Relaxed structures: amorphous SiO2/HfO2 with an oxide layer of 75% Yb and 25% La

Each slab has the added oxide between SiO2 below and HfO2 above. Learned potentials melted, quenched and relaxed it. DFT then relaxed only its middle, for up to 12 steps.

A slab (Hf24La2O108Si24Yb6), relaxed in r2SCAN:
164
Lattice="10.5 0 0 0 10.5 0 0 0 29" pbc="T T F"
O 8.869 8.301 5.187
O 10.175 5.834 5.309
O 0.759 0.532 5.445
O 6.502 7.397 5.435
O 6.655 10.052 5.437
O 0.396 3.266 5.49
O 6.299 2.237 5.574
O 8.28 4 5.589
O 0.887 8.255 5.749
Si 7.415 8.677 5.832
Si 10.03 7.358 5.875
Si 9.808 4.388 5.983
O 5.803 4.938 5.987
Si 6.811 3.659 6.18
Si 0.844 1.93 6.295
Si 6.358 0.833 6.419
Si 0.954 9.727 6.431
Si 6.037 6.415 6.63
O 2.39 1.992 6.858
O 4.859 0.7 7.135
O 2.43 9.941 7.099
O 7.738 0.859 7.317
O 4.779 7.23 7.272
O 9.678 7.114 7.438
O 10.222 1.77 7.495
O 7.6 8.695 7.474
O 10.159 9.803 7.452
Si 3.263 0.778 7.569
O 9.866 4.404 7.598
O 6.827 3.411 7.777
O 7.197 6.24 7.788
Si 9.21 0.554 7.964
Si 8.287 7.394 8.207
O 2.878 5.903 8.339
O 4.265 3.652 8.596
Si 3.914 7.117 8.615
O 1.532 3.731 8.855
Si 10.484 4.19 9.029
O 3.062 1.004 9.135
Si 5.84 3.439 9.118
Si 2.954 4.463 9.106
O 3.019 8.356 9.201
O 9.238 0.595 9.586
O 10.438 5.576 9.816
O 4.964 6.81 9.8
O 8.615 7.514 9.79
O 9.507 3.207 9.859
O 5.793 1.967 9.995
O 6.489 4.335 10.271
O 0.741 7.903 10.446
Si 2.271 1.027 10.54
Si 9.987 6.928 10.507
Si 9.78 1.778 10.601
Si 2.223 8.526 10.613
O 3.142 4.498 10.706
O 0.909 1.835 10.794
O 1.819 10.052 10.905
O 5.298 9.999 10.985
Si 5.049 1.05 11.134
O 3.499 1.517 11.493
La 5.552 7.832 11.596
Yb 7.241 3.127 11.835
O 8.894 1.827 11.915
O 3.091 8.156 11.937
O 9.627 6.635 12.058
Si 2.914 4.835 12.25
O 1.677 5.88 12.287
O 5.783 1.571 12.564
O 4.295 5.655 12.688
Si 0.319 6.187 13.096
O 2.746 3.636 13.269
O 7.438 4.015 13.679
O 10.431 4.77 13.757
O 3.975 0.041 13.903
Si 5.382 0.844 14.046
O 6.057 7.033 14.024
Yb 2.379 8.866 13.956
O 0.584 7.414 14.121
Si 4.721 6.155 14.163
O 1.332 0.143 14.376
Yb 2.666 1.895 14.362
O 6.592 10.353 14.416
Hf 8.945 4.246 14.833
O 3.559 7.155 14.773
O 5.07 2.069 15.066
O 0.712 2.511 15.264
O 4.958 5.049 15.308
O 8.813 6.178 15.391
Hf 0.148 0.673 15.888
O 8.76 1.331 15.93
O 9.531 9.311 15.922
Hf 7.667 10.199 16.028
Yb 6.762 6.382 16.134
Hf 10.356 7.453 16.173
O 1.688 8.419 16.217
O 2.967 2.695 16.395
O 1.341 5.866 16.515
Hf 4.858 3.439 16.647
Hf 1.344 3.868 16.655
O 9.728 3.984 16.708
O 6.896 3.987 16.832
Hf 3.138 6.987 16.767
O 7.013 8.431 16.874
O 6.463 0.328 17.533
O 5.053 6.888 17.502
O 3.74 9.073 17.499
O 1.072 0.626 17.632
O 3.64 4.896 17.616
O 7.94 6.006 17.92
Hf 8.461 3.999 18.169
O 0.01 7.585 18.201
Hf 5.541 8.927 18.203
Yb 1.696 9.176 18.37
O 4.854 2.446 18.501
O 0.954 3.658 18.541
O 2.618 7.119 18.842
O 8.068 2.295 19.017
Hf 6.377 1.396 19.202
Yb 0.807 5.792 19.339
La 2.417 1.954 19.367
Hf 4.192 5.908 19.393
Hf 7.372 6.467 19.69
O 5.761 7.569 19.723
O 6.059 4.985 19.891
O 9.234 5.079 19.885
O 5.908 10.12 19.92
O 2.401 10.282 19.986
O 2.634 4.814 20.077
O 0.681 0.95 21.606
O 4.184 0.945 21.605
O 7.689 0.949 21.609
O 0.685 6.2 21.618
O 4.187 6.195 21.614
O 7.692 6.197 21.613
O 0.688 3.673 21.814
O 4.184 3.669 21.803
O 7.689 3.671 21.808
O 0.689 8.92 21.806
O 4.189 8.918 21.8
O 7.693 8.92 21.803
Hf 2.437 4.787 22.101
Hf 5.937 4.786 22.095
Hf 9.439 4.789 22.102
Hf 2.439 10.035 22.085
Hf 5.94 10.036 22.089
Hf 9.44 10.039 22.092
Hf 0.686 2.197 23.196
Hf 4.185 2.197 23.191
Hf 7.687 2.2 23.195
Hf 0.689 7.454 23.201
Hf 4.19 7.451 23.195
Hf 7.691 7.452 23.196
O 2.434 0.904 23.556
O 5.936 0.904 23.562
O 9.437 0.907 23.566
O 2.438 3.346 23.628
O 5.933 3.346 23.618
O 9.436 3.348 23.628
O 2.439 6.158 23.572
O 5.942 6.156 23.566
O 9.438 6.159 23.576
O 2.442 8.601 23.619
O 5.94 8.598 23.617
O 9.44 8.603 23.623

A slab (Hf24La2O108Si24Yb6), relaxed in r2SCAN:
164
Lattice="10.5 0 0 0 10.5 0 0 0 29" pbc="T T F"
O 4.819 0.511 5.25
O 2.461 5.691 5.413
O 5.513 8.206 5.402
O 1.726 8.403 5.516
O 7.354 10.024 5.517
O 10.147 10.12 5.49
O 2.208 0.648 5.578
O 3.628 3.132 5.604
O 5.112 5.533 5.59
O 7.657 6.452 5.555
O 10.402 6.494 5.784
Si 5.764 9.775 5.845
Si 3.611 1.467 5.926
Si 3.704 4.766 6.016
Si 6.106 6.777 5.993
Si 1.202 9.896 5.996
Si 1.471 6.856 6.051
Si 8.765 9.824 6.334
Si 8.962 6.721 6.525
O 8.879 8.307 6.93
O 8.666 0.412 7.524
O 3.866 1.414 7.527
O 5.441 9.821 7.452
O 3.632 4.993 7.637
O 6.324 6.992 7.599
O 1.096 9.805 7.6
O 8.414 3.063 7.672
O 1.766 6.825 7.66
O 8.94 5.704 7.805
Si 5.03 0.634 8.343
Si 7.987 1.631 8.321
O 6.371 1.542 8.394
Si 3.048 6.274 8.481
Si 8.961 4.293 8.602
O 4.09 7.516 8.68
O 0.04 3.918 8.962
Si 5.666 7.212 9.044
Si 1.241 9.699 9.213
O 1.82 0.632 9.669
O 10.156 9.805 9.724
O 4.392 0.545 9.807
O 8.482 1.458 9.837
O 2.345 5.542 9.796
O 5.777 5.786 9.796
O 7.966 4.235 9.871
O 10.38 6.347 9.933
O 6.55 8.379 9.889
Si 0.767 5.015 10.116
O 1.891 8.53 10.08
Yb 9.128 7.75 10.48
Si 9.489 0.485 10.658
Si 3.038 0.956 10.666
Si 6.943 5.141 10.748
O 2.783 2.299 11.432
O 7.781 6.362 11.355
O 8.45 9.97 11.431
Si 6.131 8.737 11.488
O 10.168 1.489 11.653
O 0.605 4.535 11.661
O 4.87 7.755 11.656
O 5.782 10.289 11.815
O 3.189 10.263 11.892
O 6.363 4.26 11.955
Yb 2.843 8.044 11.976
La 7.708 2.319 12.496
O 9.829 8.08 12.471
O 7.171 8.419 12.731
Yb 1.144 2.63 12.826
Si 4.525 0.002 12.863
Si 8.672 9.129 12.894
O 4.691 1.505 13.35
La 6.06 6.17 13.629
O 3.219 6.716 13.596
O 8.931 3.593 13.706
Yb 10.022 5.488 13.759
O 8.844 10.351 13.914
O 0.876 0.891 13.992
O 4.441 9.367 13.961
O 8.287 6.599 14.377
O 0.969 3.989 14.511
O 6.864 2.02 14.627
Si 5.253 1.955 14.832
Si 10.231 0.208 14.866
O 1.023 6.561 15.103
Si 2.665 6.675 15.136
O 4.574 3.347 15.158
O 6.681 4.82 15.542
O 6.166 7.656 15.54
O 0.018 9.265 15.467
O 4.884 0.778 15.879
Yb 8.25 3.106 15.941
O 9.703 1.3 15.997
O 3.144 5.335 15.995
O 3.196 7.965 15.968
Hf 4.863 9.114 15.991
O 9.448 4.993 16.212
Hf 7.747 6.465 16.29
Hf 0.998 4.624 16.384
Hf 4.918 4.354 16.858
Yb 0.326 8.226 17.2
O 6.481 2.869 17.436
O 6.488 9.909 17.364
O 1.3 2.952 17.521
O 6.139 6.019 17.581
O 8.646 7.856 17.579
O 1.11 6.236 17.654
O 4.05 9.781 17.727
O 4.015 2.768 17.791
O 1.312 10.065 17.793
Hf 5.1 1.027 18.029
Hf 0.007 1.228 17.977
O 9.064 2.76 18.172
O 3.862 5.137 18.69
Hf 7.7 9.274 18.725
O 9.209 10.485 18.722
Hf 2.535 2.795 19.217
Hf 2.71 9.644 19.203
Hf 7.454 2.89 19.252
Hf 2.238 6.299 19.273
Hf 5.384 6.384 19.331
O 3.779 7.698 19.276
O 3.676 0.985 19.479
O 6.516 1.142 19.576
O 1.264 8.102 19.647
O 1.151 1.346 19.682
O 6.485 8.023 19.747
O 1.48 4.482 19.794
O 6.428 4.553 19.776
O 2.534 2.803 21.36
O 7.787 2.804 21.378
O 2.53 6.302 21.36
O 7.782 6.307 21.378
O 2.535 9.816 21.361
O 7.79 9.813 21.379
O 0.004 2.804 21.565
O 5.261 2.806 21.571
O 0.002 6.303 21.561
O 5.256 6.308 21.564
O 0.007 9.805 21.566
O 5.262 9.809 21.57
Hf 1.122 1.056 21.847
Hf 1.118 4.554 21.844
Hf 1.117 8.054 21.843
Hf 6.376 1.057 21.864
Hf 6.372 4.556 21.86
Hf 6.371 8.057 21.861
Hf 3.78 6.305 22.949
Hf 3.784 9.809 22.949
Hf 3.781 2.805 22.951
Hf 9.038 2.801 22.961
Hf 9.036 6.302 22.96
Hf 9.041 9.804 22.961
O 2.49 1.06 23.322
O 7.745 1.056 23.34
O 2.487 4.557 23.317
O 7.74 4.555 23.334
O 2.487 8.058 23.312
O 7.741 8.056 23.335
O 4.931 1.056 23.383
O 10.188 1.053 23.381
O 4.927 4.558 23.378
O 10.184 4.553 23.379
O 10.184 8.05 23.377
O 4.926 8.056 23.38

A slab (Hf24La2O108Si24Yb6), relaxed in r2SCAN:
164
Lattice="10.5 0 0 0 10.5 0 0 0 29" pbc="T T F"
O 3.032 5.545 5.202
O 1.016 7.548 5.236
O 3.666 2.724 5.278
O 10.329 9.98 5.427
O 8.821 7.913 5.503
O 6.169 8.656 5.627
O 4.324 0.111 5.663
O 1.853 0.997 5.81
O 9.912 2.078 5.923
O 6.963 6.157 5.867
Si 2.386 6.914 5.884
O 3.54 8.05 5.864
Si 10.304 8.427 5.905
Si 3.625 4.202 5.968
Si 3.38 1.358 6.13
Si 0.332 0.782 6.245
Si 7.364 7.682 6.17
Si 4.714 9.126 6.208
O 5.187 4.408 6.335
O 7.902 3.769 6.355
O 10.488 4.592 6.647
Si 6.7 4.818 6.713
Si 9.413 3.357 6.79
O 2.556 3.998 7.191
O 1.871 6.428 7.367
O 10.494 8.426 7.535
Si 1.29 4.928 7.603
O 3.558 1.579 7.737
O 0.295 0.471 7.849
O 7.48 7.823 7.77
O 4.841 9.188 7.809
O 6.757 5.049 8.324
O 9.469 2.91 8.351
Si 10.331 9.633 8.624
O 4.723 3.605 8.951
Si 4.118 2.07 9.135
O 0.899 4.5 9.12
O 8.825 9.643 9.147
Si 7.685 8.46 9.256
Si 4.913 9.686 9.371
O 5.096 0.831 9.566
Si 10.25 3.457 9.626
Si 5.844 4.605 9.629
O 6.343 9.077 9.87
O 0.93 10.022 9.887
O 2.757 1.919 10.038
O 3.693 9.096 10.223
O 5.272 5.939 10.273
O 0.244 2.13 10.419
O 8.302 7.492 10.405
Si 1.447 1.062 10.47
O 9.221 4.292 10.536
O 6.521 3.648 10.842
O 0.314 7.744 11.446
Yb 2.086 8.834 11.56
Si 9.235 7.597 11.74
O 1.784 0.539 11.969
O 2.725 5.752 11.964
Si 9.384 4.609 12.098
Yb 4.633 6.514 12.128
Si 6.579 3.662 12.476
O 0.389 4.169 12.473
O 9.04 6.121 12.474
O 8.243 3.742 12.917
Si 1.785 4.937 12.971
O 5.655 4.901 12.959
O 3.94 8.431 12.976
O 8.915 8.56 12.992
O 6.234 2.491 13.562
O 2.544 3.615 13.615
Yb 2.036 1.499 13.858
O 1.684 9.121 13.852
O 1.202 6.006 14.062
Yb 10.448 7.891 14.303
Si 3.266 9.177 14.254
O 3.733 0.262 14.397
O 0.377 1.077 14.942
Yb 7.956 2.995 15.142
La 4.619 3.908 15.066
O 4.122 6.059 15.182
O 6.893 4.822 15.407
O 8.319 0.868 15.457
La 6.096 10.484 15.615
O 9.587 6.469 15.72
O 3.628 8.558 15.702
Si 9.825 0.389 15.933
Yb 0.913 5.059 15.942
O 9.831 9.22 15.949
O 6.633 8.11 16.066
Hf 7.728 6.368 16.211
O 2.424 3.46 16.314
O 9.724 3.575 16.266
Si 3.583 7.045 16.339
O 6.217 2.37 16.461
O 2.115 6.614 16.835
O 10.109 0.647 17.527
O 4.65 7.019 17.635
O 5.022 9.973 17.678
O 7.845 4.856 17.876
O 7.746 9.893 17.932
O 8.045 7.384 18.004
O 4.51 4.209 18.057
O 0.891 4.77 18.127
Hf 6.207 8.386 18.139
Hf 9.659 8.861 18.052
Hf 2.546 3.326 18.259
Hf 6.364 3.308 18.277
Hf 9.788 3.398 18.261
O 1.054 9.141 18.272
O 3.035 1.417 18.553
O 8.188 2.335 18.759
O 0.797 2.363 19.02
Hf 1.135 0.319 19.285
Hf 4.439 0.297 19.42
O 5.908 1.704 19.402
O 9.937 7.176 19.428
Hf 7.763 0.562 19.528
Hf 4.475 5.858 19.473
Hf 8.067 6.006 19.565
Hf 1.183 6.171 19.586
O 2.892 7.033 19.7
O 6.19 7.011 19.661
O 9.63 10.056 19.873
O 2.744 4.511 19.967
O 6.305 4.522 19.982
O 9.568 4.571 19.969
O 6.218 9.685 19.98
O 2.766 9.884 20.063
O 0.975 0.469 21.614
O 4.482 0.47 21.609
O 7.985 0.465 21.618
O 0.971 5.716 21.614
O 4.481 5.715 21.61
O 7.977 5.715 21.614
O 0.976 3.191 21.803
O 4.478 3.194 21.803
O 7.976 3.187 21.803
O 0.98 8.444 21.806
O 4.484 8.445 21.794
O 7.986 8.44 21.806
Hf 2.726 4.312 22.096
Hf 6.23 4.312 22.098
Hf 9.725 4.31 22.096
Hf 2.733 9.563 22.092
Hf 6.236 9.563 22.092
Hf 9.732 9.563 22.103
Hf 0.978 1.727 23.195
Hf 4.48 1.728 23.193
Hf 7.978 1.726 23.199
Hf 0.977 6.977 23.195
Hf 4.479 6.98 23.188
Hf 7.979 6.975 23.196
O 2.734 0.439 23.56
O 6.23 0.44 23.562
O 9.733 0.438 23.575
O 2.727 2.88 23.623
O 6.227 2.881 23.627
O 9.726 2.879 23.624
O 2.727 5.691 23.56
O 6.23 5.69 23.566
O 9.727 5.686 23.566
O 2.733 8.13 23.617
O 6.228 8.131 23.618
O 9.729 8.128 23.631

A slab (Hf24La2O108Si24Yb6), relaxed in r2SCAN:
164
Lattice="10.5 0 0 0 10.5 0 0 0 29" pbc="T T F"
O 9.397 2.346 5.119
O 8.346 4.826 5.125
O 0.727 4.237 5.152
Si 9.644 3.925 5.52
O 1.41 1.772 5.588
O 10.32 10.194 5.609
O 6.551 6.678 5.732
O 3.377 3.662 5.796
Si 10.37 1.303 5.904
Si 1.814 3.294 5.999
O 2.364 9.515 6.113
Si 7.235 5.285 6.242
O 4.699 8.564 6.337
O 6.019 4.172 6.387
Si 0.819 9.331 6.564
O 4.219 6.012 6.657
Si 5.361 7.169 6.724
Si 4.443 4.417 6.78
O 0.429 7.787 6.893
O 9.6 4.135 7.107
Si 3.451 9.07 7.242
O 9.992 1.498 7.486
O 1.483 3.366 7.597
O 7.773 5.666 7.752
O 2.749 7.837 8.079
O 0.869 9.965 8.064
Si 0.24 4.218 8.226
Si 1.226 7.245 8.241
O 4.053 10.207 8.244
O 4.112 3.984 8.304
O 0.948 5.666 8.337
O 5.928 7.349 8.252
O 6.193 1.295 8.468
Si 10.428 0.563 8.739
Si 6.95 6.302 8.961
Si 4.986 0.474 9.272
O 8.867 0.325 9.35
Si 7.363 0.932 9.597
O 6.203 5.023 9.568
O 10.089 3.917 9.694
Si 4.667 4.523 9.755
O 0.83 7.689 9.774
O 0.935 1.092 9.897
O 7.953 7.07 9.964
O 3.816 1.117 10.21
O 6.242 10.306 10.244
O 3.925 5.897 10.254
O 7.368 2.233 10.542
O 2.488 9.483 10.629
Si 2.295 0.582 10.704
O 4.553 3.452 10.888
Si 1.555 8.233 11.141
Si 10.014 4.266 11.29
Si 8.301 6.787 11.529
O 9.673 5.844 11.652
Si 4.111 6.688 11.657
O 5.083 7.943 11.716
O 0.917 3.808 11.936
O 7.151 5.715 11.944
O 2.563 7.184 11.95
Si 7.621 2.427 12.144
O 2.209 1.209 12.162
O 8.906 3.426 12.155
O 0.523 8.822 12.188
Yb 4.11 2.191 12.44
O 8.251 8.12 12.424
Yb 6.397 9.444 12.42
O 7.816 0.923 12.702
O 4.838 0.264 12.877
O 6.406 3.353 12.9
O 4.673 5.58 12.867
Si 6.255 5.051 13.089
Si 1.154 3.101 13.401
La 9.889 10.159 13.567
O 2.742 3.286 13.727
O 0.251 1.811 13.817
Yb 3.783 9.448 14.185
O 5.824 8.649 14.429
O 0.382 4.112 14.492
O 6.9 5.549 14.477
Yb 9.28 5.66 14.791
La 2.757 5.437 14.973
O 3.019 7.656 15.023
O 0.582 6.675 15.114
O 1.404 9.77 15.176
O 9.057 0.755 15.511
O 3.963 0.319 15.781
Hf 10.084 2.482 15.801
Hf 6.465 7.383 15.822
O 8.398 7.191 15.893
O 1.492 2.238 16.219
O 4.879 6.058 16.239
Hf 1.405 8.028 16.252
O 9.077 4.278 16.475
Hf 2.204 0.487 16.617
O 2.225 6.134 17.336
O 6.599 9.034 17.253
Yb 8.591 10.446 17.444
O 2.825 8.937 17.541
O 10.441 8.974 17.48
Yb 5.142 0.084 17.676
O 9.936 1.679 17.703
O 6.874 1.285 17.825
O 6.77 6.644 17.892
Hf 8.375 5.363 18.132
Hf 4.976 5.457 18.096
O 3.252 1.016 18.203
O 10.292 6.275 18.237
O 3.754 3.983 18.305
O 6.526 4.21 18.305
Si 1.279 5.621 18.555
O 1.152 4.054 18.948
Hf 6.724 8.121 19.311
O 8.435 9.202 19.292
Hf 3.167 2.519 19.421
Hf 6.939 2.53 19.359
Hf 10.239 2.57 19.437
O 8.708 3.905 19.39
Hf 10.169 8.168 19.357
O 4.981 9.278 19.419
Hf 3.111 8.358 19.462
O 4.82 6.704 19.707
O 1.722 6.578 19.822
O 1.362 9.13 19.819
O 8.547 1.42 19.937
O 5.056 1.79 19.858
O 8.383 6.71 19.851
O 1.427 1.593 19.954
O 3.232 2.638 21.514
O 6.732 2.64 21.514
O 10.226 2.642 21.516
O 3.231 7.889 21.526
O 6.732 7.892 21.527
O 10.224 7.893 21.528
O 3.233 0.111 21.711
O 6.734 0.111 21.714
O 10.233 0.113 21.714
O 3.234 5.364 21.717
O 6.735 5.365 21.719
O 10.234 5.366 21.721
Hf 1.483 1.227 21.997
Hf 4.985 1.226 21.997
Hf 8.483 1.229 22
Hf 1.483 6.479 22.011
Hf 4.985 6.478 22.011
Hf 8.483 6.482 22.014
Hf 3.234 3.889 23.1
Hf 6.735 3.889 23.102
Hf 10.234 3.89 23.103
Hf 3.233 9.145 23.106
Hf 6.733 9.144 23.108
Hf 10.232 9.146 23.11
O 1.482 2.596 23.468
O 4.983 2.595 23.469
O 8.482 2.597 23.474
O 1.487 5.037 23.534
O 4.984 5.036 23.532
O 8.485 5.038 23.535
O 1.48 7.85 23.481
O 4.982 7.849 23.483
O 8.48 7.85 23.489
O 1.484 10.292 23.528
O 4.982 10.291 23.529
O 8.483 10.293 23.531

A slab (Hf24La2O108Si24Yb6), relaxed in r2SCAN:
164
Lattice="10.5 0 0 0 10.5 0 0 0 29" pbc="T T F"
O 9.19 0.723 5.104
O 6.332 1.3 5.083
O 3.861 0.31 5.247
O 1.359 10.039 5.33
O 3.289 8.157 5.51
O 3.444 5.372 5.663
Si 7.74 1.018 5.858
Si 4.929 1.329 5.937
Si 2.856 9.693 5.893
Si 10.483 0.13 5.975
O 4.402 2.863 6.017
Si 3.821 6.833 6.29
O 5.456 6.79 6.307
Si 3.469 4.04 6.613
O 7.414 4.981 6.576
O 7.447 10.14 6.64
O 1.947 3.514 6.662
O 8.003 7.577 6.673
O 0.426 1.409 6.845
O 7.867 2.301 6.844
O 9.841 3.925 6.811
O 9.927 9.384 6.849
Si 6.879 6.454 7.001
Si 0.567 2.962 7.237
Si 8.284 3.799 7.272
Si 8.409 9.022 7.278
O 5.157 0.792 7.471
O 3.045 9.826 7.523
O 3.082 6.84 7.768
O 3.98 4.497 8.118
O 5.314 8.679 8.291
Si 4.472 10.071 8.296
O 6.716 6.516 8.62
O 0.556 2.949 8.855
O 8.104 3.951 8.864
Si 3.42 5.785 8.929
O 8.279 9.181 8.87
Si 5.697 7.543 9.397
O 9.915 6.974 9.585
O 2.189 5.325 9.845
O 4.511 6.521 9.889
Si 9.319 8.502 9.934
O 4.326 10.38 9.873
O 0.09 9.459 10.152
Si 0.247 2.623 10.412
Si 8.035 3.819 10.467
O 6.033 8.458 10.688
O 9.161 2.646 10.763
O 0.942 1.265 10.925
O 3.4 3.208 11.128
O 6.575 3.701 11.07
Si 9.51 6.523 11.137
Si 5.291 9.867 11.101
Si 2.363 4.424 11.194
O 8.693 5.132 11.253
O 8.645 7.929 11.333
O 6.355 0.593 11.356
O 0.851 3.807 11.43
Si 0.556 10.275 11.485
Yb 4.949 3.977 12.285
O 3.043 5.391 12.333
O 0.16 6.423 12.273
O 1.822 9.643 12.264
O 4.481 9.663 12.458
O 9.819 10.316 12.481
Si 6.498 1.22 12.85
O 7.731 2.201 13.151
La 2.119 7.315 13.229
O 5.098 1.956 13.357
Yb 3.188 0.411 13.549
La 10.105 4.396 13.765
O 6.878 10.356 13.771
Yb 9.084 0.872 13.998
O 5.756 7.749 14.073
O 0.318 2.197 14.283
O 5.044 4.689 14.364
Si 5.946 9.276 14.605
O 1.123 5.669 14.727
O 1.821 10.042 15.083
O 4.535 9.988 15.053
O 3 1.921 15.272
Hf 5.458 6.328 15.402
O 3.404 7.229 15.406
O 7.47 5.991 15.547
Yb 4.993 2.79 15.575
Hf 1.218 1.332 15.921
O 6.882 1.576 15.987
O 6.747 9.029 16.005
O 9.538 0.834 16.103
O 9.02 3.915 16.099
Si 7.654 4.721 16.519
Yb 2.241 5.758 16.456
Yb 3.178 9.127 16.491
O 6.135 4.197 16.765
Si 8.144 1.2 16.86
O 3.624 4.193 16.875
O 5.246 7.092 17.427
O 0.85 2.573 17.602
O 1.816 0.154 17.679
O 0.735 5.278 17.822
O 1.786 7.782 17.839
Hf 6.761 8.847 17.919
O 8.061 10.392 17.893
O 8.436 2.238 18.137
O 8.093 4.939 18.092
Hf 9.854 3.92 18.217
O 8.207 7.56 18.195
O 4.742 9.463 18.351
O 5.001 2.111 18.49
Hf 4.417 4.031 18.64
O 3.147 5.653 19.16
Hf 1.456 9.316 19.211
Hf 1.457 1.747 19.366
Hf 4.609 7.082 19.35
O 5.847 5.34 19.475
Hf 7.869 6.27 19.547
Hf 1.095 6.392 19.462
O 10.458 0.197 19.603
Hf 4.786 0.555 19.623
Hf 8.618 0.912 19.627
O 9.812 5.417 19.825
O 2.942 3.039 19.9
O 10.49 8.062 19.912
O 6.714 0.221 19.971
O 2.787 0.259 19.967
O 10.104 2.726 19.954
O 6.434 7.902 19.961
O 2.927 8.09 20.053
O 1.285 1.621 21.584
O 4.781 1.622 21.585
O 8.284 1.621 21.585
O 1.285 6.872 21.588
O 4.782 6.871 21.589
O 8.281 6.873 21.589
O 1.282 4.143 21.777
O 4.783 4.144 21.781
O 8.283 4.144 21.779
O 1.282 9.393 21.779
O 4.785 9.396 21.778
O 8.282 9.393 21.782
Hf 3.032 3.026 22.069
Hf 6.532 3.026 22.07
Hf 10.033 3.026 22.069
Hf 3.033 8.276 22.072
Hf 6.531 8.275 22.075
Hf 10.033 8.275 22.073
Hf 1.283 0.36 23.165
Hf 4.784 0.36 23.167
Hf 8.283 0.359 23.168
Hf 1.283 5.609 23.167
Hf 4.782 5.61 23.17
Hf 8.283 5.61 23.168
O 3.031 1.65 23.542
O 6.534 1.644 23.537
O 10.032 1.645 23.538
O 3.032 6.9 23.545
O 6.53 6.895 23.544
O 10.033 6.896 23.542
O 3.03 4.458 23.596
O 6.534 4.454 23.599
O 10.033 4.456 23.596
O 3.034 9.71 23.595
O 6.532 9.704 23.604
O 10.033 9.706 23.6

A slab (Hf24La2O108Si24Yb6), relaxed in r2SCAN:
164
Lattice="10.5 0 0 0 10.5 0 0 0 29" pbc="T T F"
O 3.067 4.83 5.242
O 4.667 7.1 5.31
O 5.625 4.54 5.362
O 2.52 8.545 5.437
O 5.421 1.825 5.623
O 1.335 2.779 5.652
O 0.708 10.421 5.695
Si 4.436 5.567 5.756
O 0.04 7.7 5.772
O 4.965 9.688 5.755
O 9.241 5.176 5.883
Si 4.02 8.399 6.047
O 3.071 0.876 6.143
O 7.597 3.036 6.121
Si 5.995 3.208 6.227
Si 1.106 8.886 6.155
Si 1.522 1.25 6.258
Si 2.011 4.146 6.284
Si 4.64 0.647 6.389
Si 10.241 6.297 6.55
O 1.077 5.396 6.738
Si 8.636 4.002 6.852
O 4.352 5.691 7.377
O 9.753 3.099 7.593
O 2.792 3.655 7.637
O 3.855 8.33 7.676
O 1.115 1.322 7.803
O 5.402 3.393 7.751
O 1.316 8.785 7.781
O 5.012 0.699 7.973
O 7.817 4.798 8.008
O 9.558 6.74 7.969
Si 4.153 4.334 8.236
Si 10.461 2.067 8.611
Si 2.661 8.774 8.699
Si 8.626 5.834 8.938
O 9.265 0.989 9.031
Si 5.032 0.293 9.498
O 3.639 9.881 9.559
O 3.86 4.342 9.795
O 7.781 6.91 9.868
O 6.654 10.495 9.88
O 0.488 2.781 9.957
O 9.389 4.919 10.014
O 2.26 7.884 10.013
Si 8.069 0.941 10.178
O 4.724 1.551 10.445
O 7.668 2.464 10.505
O 5.59 5.95 10.62
Si 10.443 4.029 10.831
Si 4.516 4.894 11.134
O 1.182 5.008 11.092
Si 6.859 6.73 11.186
O 8.727 0.28 11.532
Si 2.192 8.518 11.543
O 1.297 9.825 11.606
Si 4.961 2.07 11.933
O 5.372 3.712 11.881
O 3.462 5.571 12.112
O 6.225 7.954 12.089
O 9.772 3.513 12.232
O 3.675 8.607 12.217
O 7.655 5.761 12.286
Yb 7.556 3.346 12.388
Si 1.865 5.715 12.354
O 3.475 2.107 12.512
O 1.451 7.306 12.471
O 6.244 1.507 12.732
Yb 0.138 0.455 12.904
Yb 7.337 9.93 12.996
Si 4.88 8.148 13.231
O 8.815 8.069 13.152
Si 8.256 6.607 13.644
O 1.216 2.218 13.713
O 1.43 4.987 13.695
Si 2.834 2.24 13.985
O 5.452 9.433 14.022
O 8.874 0.102 14.21
O 9.608 5.928 14.228
O 4.372 7.078 14.329
Hf 10.282 3.779 14.353
O 1.12 9.675 14.389
O 8.21 3.638 14.476
Hf 0.066 8.033 14.499
O 7.084 6.749 14.677
O 3.339 3.529 14.81
O 3.466 1.048 14.873
O 9.972 2.104 15.639
Yb 2.408 5.321 15.665
O 1.198 7.133 15.806
La 3.268 9.507 15.782
O 9.411 8.582 15.998
O 0.484 4.383 16.112
Yb 5.821 6.096 16.138
Hf 9.01 0.142 16.253
O 5.801 3.923 16.305
Hf 7.775 3.361 16.466
O 7.412 1.392 16.567
Yb 4.191 2.423 16.625
O 3.769 6.456 16.848
Hf 0.807 2.519 17.217
O 7.752 5.294 17.232
O 2.397 1.133 17.255
O 2.592 3.849 17.328
O 5.005 0.515 17.356
La 9.86 6.615 17.471
O 10.447 0.586 17.582
O 9.409 3.232 17.86
O 8.112 9.967 18.072
O 5.902 6.765 18.225
O 3.396 8.927 18.235
Hf 6.69 0.843 18.52
O 6.931 2.998 18.671
Hf 3.878 7.009 18.676
Hf 3.38 0.374 18.947
O 3.957 2.431 18.939
O 10.329 8.197 18.852
Hf 6.695 4.965 19.061
O 0.946 3.108 19.31
O 2.209 5.936 19.28
Hf 10.093 10.036 19.255
Hf 2.855 3.982 19.364
O 1.455 0.29 19.812
O 8.66 1.182 19.848
Hf 9.451 3.147 19.786
O 8.558 5.135 19.808
O 4.748 5.277 19.77
O 5.195 0.348 19.855
O 3.223 4.354 21.445
O 6.722 4.355 21.443
O 10.225 4.356 21.444
O 3.223 9.604 21.443
O 6.724 9.605 21.44
O 10.224 9.606 21.442
O 3.225 1.632 21.637
O 6.724 1.631 21.636
O 10.225 1.633 21.636
O 3.224 6.88 21.64
O 6.725 6.881 21.636
O 10.225 6.882 21.637
Hf 1.474 0.519 21.927
Hf 4.974 0.518 21.926
Hf 8.475 0.519 21.925
Hf 1.473 5.768 21.929
Hf 4.974 5.768 21.928
Hf 8.475 5.768 21.927
Hf 3.225 3.103 23.027
Hf 6.724 3.103 23.027
Hf 10.225 3.104 23.026
Hf 3.225 8.354 23.027
Hf 6.725 8.354 23.024
Hf 10.225 8.355 23.027
O 8.474 1.956 23.45
O 1.471 4.399 23.403
O 4.974 4.4 23.402
O 8.474 4.397 23.4
O 4.976 7.209 23.45
O 1.472 9.649 23.4
O 4.975 9.649 23.399
O 8.473 9.648 23.397
O 1.475 1.956 23.451
O 4.974 1.958 23.451
O 1.474 7.207 23.452
O 8.474 7.207 23.451
